Relaxed structures: P63mc BeO(10-10) on P21/c La2Si2O7(001)

4 cells of BeO(10-10) on 1 of La2Si2O7(001), with [1-210] along [100]; the film is strained by +0.9% and +0.1% in the plane and −0.3% along its normal. The learned potential PET-MAD placed the film on the substrate, for up to three pairs of terminations. DFT then relaxed up to 6 Å on each side of the interface, with the rest of the substrate held and the rest of the film rigid, and the same atoms of each slab alone.

The interface (56 Be, 12 La, 98 O and 12 Si atoms), relaxed in r2SCAN+rVV10:
178
Lattice="5.4243 0 0 0 8.7458 0 0 0 50.4" pbc="T T F"
O 3.498 3.251 7.206
La 1.684 2.153 7.744
O 0.544 3.92 7.83
Si 4.408 4.219 8.149
O 4.05 5.777 8.184
O 0.098 1.232 9.418
O 1.246 6.981 9.354
La 4.316 7.543 9.441
O 2.94 1.236 9.652
O 4.152 3.617 9.693
Si 4.285 2.062 10.118
Si 1.471 6.635 10.897
O 1.414 5.079 11.368
O 2.853 7.35 11.401
O 0.222 7.448 11.623
La 1.464 0.928 11.666
O 4.529 1.913 11.704
O 1.965 2.873 12.795
Si 1.575 4.435 12.859
La 4.201 7.076 13.546
O 0.219 4.668 13.739
O 2.808 5.109 13.673
O 2.728 0.295 13.836
O 0.138 0.736 13.902
La 4.169 2.703 14.03
Si 1.371 0.062 14.717
O 0.981 7.246 14.78
O 3.78 6.428 15.845
La 1.494 5.317 15.901
O 2.77 3.097 16.036
O 1.542 0.685 16.21
O 0.181 3.019 16.292
Si 1.545 2.225 16.716
Si 4.066 6.52 17.428
O 0.006 5.727 17.852
O 4.07 8.061 17.934
O 2.841 5.648 18.108
La 4.117 3.428 18.244
O 1.832 2.318 18.299
O 4.63 1.5 19.364
Si 4.24 8.684 19.427
La 1.442 6.043 20.115
O 0.049 8.01 20.242
O 2.884 8.451 20.308
O 5.393 4.078 20.405
O 2.803 3.637 20.471
La 1.41 1.67 20.598
Si 4.038 4.29 21.305
O 3.667 5.858 21.389
O 5.391 1.309 22.538
O 1.061 6.739 22.463
La 4.163 7.827 22.452
O 2.754 1.389 22.701
O 4.182 3.658 22.811
Si 4.123 2.091 23.262
Si 1.329 6.698 24.05
O 2.689 7.513 24.465
La 1.321 1.178 24.686
O 1.338 5.207 24.66
O 0.126 7.62 24.698
O 4.274 1.695 24.801
O 1.43 2.935 25.904
Si 1.361 4.499 26.161
La 4.065 6.856 26.448
O 0.062 5.084 26.951
O 2.642 5.112 26.954
Be 0.034 5.438 28.558
Be 2.679 5.446 28.563
O 2.746 7.125 28.559
O 5.394 7.118 28.554
O 0.006 2.704 28.683
O 2.712 2.703 28.687
Be 0.003 1.24 28.907
Be 2.714 1.24 28.91
O 1.358 0.535 29.318
O 4.071 0.54 29.333
Be 1.359 3.269 29.3
Be 4.071 3.292 29.252
O 1.357 4.93 29.339
O 4.069 4.939 29.302
Be 1.357 7.61 29.26
Be 4.072 7.617 29.36
O 1.359 2.729 30.943
O 4.072 2.736 30.942
Be 4.071 5.446 30.877
Be 1.358 5.459 30.892
O 1.358 7.114 30.88
O 4.071 7.107 30.909
Be 1.359 1.106 30.97
Be 4.071 1.118 30.974
O 0.003 0.543 31.67
O 2.715 0.543 31.67
Be 0.001 3.278 31.672
Be 2.718 3.278 31.672
O 0.002 4.93 31.664
O 2.715 4.931 31.664
Be 0.008 7.622 31.665
Be 2.71 7.622 31.664
Be 0.003 1.088 33.225
Be 2.716 1.088 33.225
O 0.004 2.736 33.229
O 2.716 2.736 33.229
Be 0.003 5.461 33.225
Be 2.716 5.461 33.225
O 0.004 7.109 33.229
O 2.716 7.109 33.229
O 1.36 0.55 33.996
O 4.072 0.55 33.996
Be 1.359 3.275 33.999
Be 4.072 3.275 33.999
O 1.36 4.923 33.996
O 4.072 4.923 33.996
Be 1.359 7.648 33.999
Be 4.072 7.648 33.999
Be 1.359 1.088 35.548
Be 4.072 1.088 35.548
Be 1.359 5.461 35.548
Be 4.072 5.461 35.548
O 1.36 2.736 35.551
O 4.072 2.736 35.551
O 1.36 7.109 35.551
O 4.072 7.109 35.551
O 0.004 0.55 36.318
O 2.716 0.55 36.318
Be 0.003 3.275 36.321
Be 2.715 3.275 36.321
O 0.004 4.923 36.318
O 2.716 4.923 36.318
Be 0.003 7.648 36.321
Be 2.715 7.648 36.321
Be 0.003 1.088 37.87
Be 2.716 1.088 37.87
O 0.004 2.736 37.874
O 2.716 2.736 37.874
Be 0.003 5.461 37.87
Be 2.716 5.461 37.87
O 0.004 7.109 37.874
O 2.716 7.109 37.874
O 1.36 0.55 38.64
O 4.072 0.55 38.64
Be 1.359 3.275 38.644
Be 4.072 3.275 38.644
O 1.36 4.923 38.64
O 4.072 4.923 38.64
Be 1.359 7.648 38.644
Be 4.072 7.648 38.644
Be 1.358 1.076 40.2
Be 4.07 1.076 40.2
O 1.359 2.734 40.199
O 4.072 2.734 40.199
Be 1.358 5.449 40.2
Be 4.07 5.449 40.2
O 1.359 7.107 40.199
O 4.072 7.107 40.199
O 0.002 0.547 40.943
O 2.714 0.547 40.943
Be 0.003 3.288 40.918
Be 2.715 3.288 40.918
O 0.002 4.92 40.943
O 2.714 4.92 40.943
Be 0.003 7.661 40.918
Be 2.715 7.661 40.918
O 0.002 2.736 42.544
O 2.714 2.736 42.544
O 0.002 7.108 42.544
O 2.714 7.108 42.544
Be 0.003 1.071 42.601
Be 2.716 1.071 42.601
Be 0.003 5.444 42.601
Be 2.716 5.444 42.601
Be 1.358 3.412 43.008
Be 4.07 3.412 43.008
Be 1.358 7.785 43.008
Be 4.07 7.785 43.008
O 1.359 0.525 43.225
O 4.072 0.525 43.225
O 1.359 4.898 43.225
O 4.072 4.898 43.225

The strained slab of P63mc BeO(10-10) alone (56 Be and 56 O atoms), relaxed in r2SCAN+rVV10:
112
Lattice="5.4243 0 0 0 8.7458 0 0 0 28" pbc="T T F"
O 0.008 2.711 6.697
O 2.72 2.711 6.697
O 0.008 7.084 6.697
O 2.72 7.084 6.697
Be 0.008 1.227 6.908
Be 2.72 1.227 6.908
Be 0.008 5.6 6.908
Be 2.72 5.6 6.908
Be 1.364 3.259 7.314
Be 4.076 3.259 7.314
Be 1.364 7.632 7.314
Be 4.076 7.632 7.314
O 1.364 0.552 7.378
O 4.076 0.552 7.378
O 1.364 4.925 7.378
O 4.076 4.925 7.378
Be 1.364 1.1 9.007
Be 4.076 1.099 9.008
O 1.364 2.733 8.985
O 4.076 2.733 8.985
Be 1.364 5.473 9.008
Be 4.076 5.473 9.008
O 1.364 7.106 8.985
O 4.076 7.106 8.985
O 0.008 0.55 9.732
O 2.72 0.55 9.732
Be 0.008 3.259 9.728
Be 2.72 3.26 9.728
O 0.008 4.923 9.732
O 2.72 4.923 9.732
Be 0.008 7.632 9.728
Be 2.72 7.633 9.728
Be 0.008 1.089 11.291
Be 2.72 1.089 11.291
O 0.008 2.737 11.294
O 2.72 2.737 11.294
Be 0.008 5.462 11.291
Be 2.72 5.462 11.291
O 0.008 7.11 11.294
O 2.72 7.11 11.294
O 1.364 0.551 12.061
O 4.076 0.551 12.061
Be 1.364 3.276 12.065
Be 4.076 3.276 12.065
O 1.364 4.924 12.061
O 4.076 4.924 12.061
Be 1.364 7.648 12.065
Be 4.076 7.648 12.065
Be 1.364 1.089 13.613
Be 4.076 1.089 13.613
O 1.364 2.737 13.617
O 4.076 2.737 13.617
Be 1.364 5.462 13.613
Be 4.076 5.462 13.613
O 1.364 7.11 13.617
O 4.076 7.11 13.617
O 0.008 0.551 14.384
O 2.72 0.551 14.384
Be 0.008 3.276 14.387
Be 2.72 3.276 14.387
O 0.008 4.924 14.384
O 2.72 4.924 14.384
Be 0.008 7.648 14.387
Be 2.72 7.648 14.387
Be 0.008 1.089 15.936
Be 2.72 1.089 15.936
O 0.008 2.737 15.939
O 2.72 2.737 15.939
Be 0.008 5.462 15.936
Be 2.72 5.462 15.936
O 0.008 7.11 15.939
O 2.72 7.11 15.939
O 1.364 0.551 16.706
O 4.076 0.551 16.706
Be 1.364 3.276 16.709
Be 4.076 3.276 16.709
O 1.364 4.924 16.706
O 4.076 4.924 16.706
Be 1.364 7.648 16.709
Be 4.076 7.648 16.709
Be 1.363 1.077 18.265
Be 4.075 1.077 18.265
O 1.364 2.735 18.264
O 4.076 2.735 18.264
Be 1.363 5.449 18.265
Be 4.075 5.449 18.265
O 1.364 7.108 18.264
O 4.076 7.108 18.264
O 0.006 0.547 19.009
O 2.718 0.547 19.009
Be 0.008 3.288 18.984
Be 2.72 3.288 18.984
O 0.006 4.92 19.009
O 2.718 4.92 19.009
Be 0.008 7.661 18.984
Be 2.72 7.661 18.984
O 0.007 2.736 20.61
O 2.719 2.736 20.61
O 0.007 7.109 20.61
O 2.719 7.109 20.61
Be 0.008 1.072 20.667
Be 2.72 1.072 20.667
Be 0.008 5.445 20.667
Be 2.72 5.445 20.667
Be 1.363 3.413 21.074
Be 4.075 3.413 21.074
Be 1.363 7.786 21.074
Be 4.075 7.786 21.074
O 1.364 0.526 21.291
O 4.076 0.526 21.291
O 1.364 4.898 21.291
O 4.076 4.898 21.291

The interface (56 Be, 12 La, 98 O and 12 Si atoms), relaxed in r2SCAN+rVV10:
178
Lattice="5.4243 0 0 0 8.7458 0 0 0 50.4" pbc="T T F"
O 5.419 4.089 6.94
O 2.74 3.845 7.109
La 1.495 5.597 7.19
Si 4.106 4.247 7.838
O 3.914 5.895 8.075
O 1.218 6.728 9.237
O 4.29 3.49 9.272
O 0.071 1.001 9.526
La 4.183 7.782 9.473
O 3.008 1.152 9.86
Si 4.346 2.062 10.044
Si 1.401 6.577 10.843
O 1.389 5.036 11.316
O 2.753 7.328 11.334
O 0.139 7.409 11.479
La 1.412 0.993 11.587
O 4.686 2.287 11.62
O 1.965 2.873 12.757
Si 1.575 4.435 12.821
La 4.201 7.076 13.508
O 2.808 5.109 13.636
O 0.219 4.668 13.701
O 2.728 0.295 13.798
O 0.138 0.736 13.864
La 4.169 2.703 13.992
Si 1.371 0.062 14.679
O 0.981 7.246 14.742
O 3.78 6.428 15.807
La 1.494 5.317 15.863
O 2.77 3.097 15.998
O 1.542 0.685 16.172
O 0.181 3.019 16.254
Si 1.545 2.225 16.678
Si 4.066 6.52 17.39
O 0.006 5.727 17.814
O 4.07 8.061 17.896
O 2.841 5.648 18.07
La 4.117 3.428 18.206
O 1.832 2.318 18.261
O 4.63 1.5 19.326
Si 4.24 8.684 19.389
La 1.442 6.043 20.077
O 0.049 8.01 20.204
O 2.884 8.451 20.27
O 2.803 3.637 20.433
O 5.393 4.078 20.367
La 1.41 1.67 20.56
Si 4.035 4.327 21.24
O 3.631 5.88 21.278
O 0.918 6.444 22.465
La 4.203 7.771 22.453
O 0.012 1.361 22.604
O 2.802 1.433 22.669
O 4.192 3.73 22.765
Si 4.146 2.172 23.198
Si 1.272 6.74 24.021
O 2.605 7.66 24.179
O 0.118 7.791 24.523
La 1.422 1.005 24.587
O 4.2 1.949 24.808
O 1.372 5.37 24.883
O 1.47 2.978 25.965
Si 1.422 4.592 26.298
La 4.121 3.094 26.849
O 0.109 4.874 27.192
O 2.737 4.91 27.178
Be 0.079 5.36 28.772
Be 2.761 5.368 28.768
O 0.03 2.431 28.868
O 2.805 2.431 28.87
O 0.065 6.907 28.94
O 2.772 6.913 28.941
Be 0.063 0.94 29.217
Be 2.773 0.939 29.219
Be 1.418 3.08 29.532
O 4.13 4.671 29.533
O 1.421 4.689 29.561
Be 1.418 7.359 29.578
Be 4.132 7.357 29.568
O 1.418 0.33 29.655
O 4.131 0.323 29.655
Be 4.131 3.061 29.687
Be 1.419 5.232 31.133
Be 4.13 5.237 31.135
O 1.418 2.506 31.17
O 4.13 2.498 31.209
O 1.418 6.871 31.213
O 4.131 6.869 31.21
Be 4.131 0.847 31.268
Be 1.418 0.864 31.26
O 0.061 4.687 31.93
O 2.776 4.687 31.931
Be 0.064 7.372 31.945
Be 2.774 7.372 31.945
O 0.064 0.317 31.963
O 2.773 0.318 31.962
Be 0.073 3.058 31.958
Be 2.763 3.058 31.958
Be 0.062 0.852 33.506
Be 2.774 0.852 33.506
O 0.062 2.5 33.509
O 2.775 2.5 33.509
Be 0.062 5.225 33.506
Be 2.774 5.225 33.506
O 0.062 6.873 33.509
O 2.775 6.873 33.509
O 1.418 0.315 34.276
O 4.131 0.315 34.276
Be 1.418 3.039 34.279
Be 4.13 3.039 34.279
O 1.418 4.688 34.276
O 4.131 4.688 34.276
Be 1.418 7.412 34.279
Be 4.13 7.412 34.279
Be 1.418 0.852 35.828
Be 4.13 0.852 35.828
O 1.418 2.5 35.832
O 4.13 2.5 35.832
Be 1.418 5.225 35.828
Be 4.13 5.225 35.828
O 1.418 6.873 35.832
O 4.13 6.873 35.832
O 0.062 0.315 36.599
O 2.775 0.315 36.599
Be 0.062 3.039 36.602
Be 2.774 3.039 36.602
O 0.062 4.688 36.599
O 2.775 4.688 36.599
Be 0.062 7.412 36.602
Be 2.774 7.412 36.602
Be 0.062 0.852 38.151
Be 2.774 0.852 38.151
O 0.062 2.5 38.154
O 2.775 2.5 38.154
Be 0.062 5.225 38.151
Be 2.774 5.225 38.151
O 0.062 6.873 38.154
O 2.775 6.873 38.154
O 1.418 0.315 38.921
O 4.131 0.315 38.921
Be 1.418 3.039 38.924
Be 4.13 3.039 38.924
O 1.418 4.688 38.921
O 4.131 4.688 38.921
Be 1.418 7.412 38.924
Be 4.13 7.412 38.924
Be 1.417 0.84 40.48
Be 4.129 0.84 40.48
O 1.418 2.498 40.479
O 4.13 2.498 40.479
Be 1.417 5.213 40.48
Be 4.129 5.213 40.48
O 1.418 6.871 40.479
O 4.13 6.871 40.479
O 0.06 0.311 41.223
O 2.773 0.311 41.223
Be 0.062 3.052 41.199
Be 2.774 3.052 41.199
O 0.06 4.684 41.223
O 2.773 4.684 41.223
Be 0.062 7.425 41.199
Be 2.774 7.425 41.199
O 0.061 2.5 42.825
O 2.773 2.5 42.825
O 0.061 6.873 42.825
O 2.773 6.873 42.825
Be 0.062 0.835 42.882
Be 2.774 0.835 42.882
Be 0.062 5.208 42.882
Be 2.774 5.208 42.882
Be 1.417 3.176 43.289
Be 4.129 3.176 43.289
Be 1.417 7.549 43.289
Be 4.129 7.549 43.289
O 1.418 0.289 43.506
O 4.13 0.289 43.506
O 1.418 4.662 43.506
O 4.13 4.662 43.506
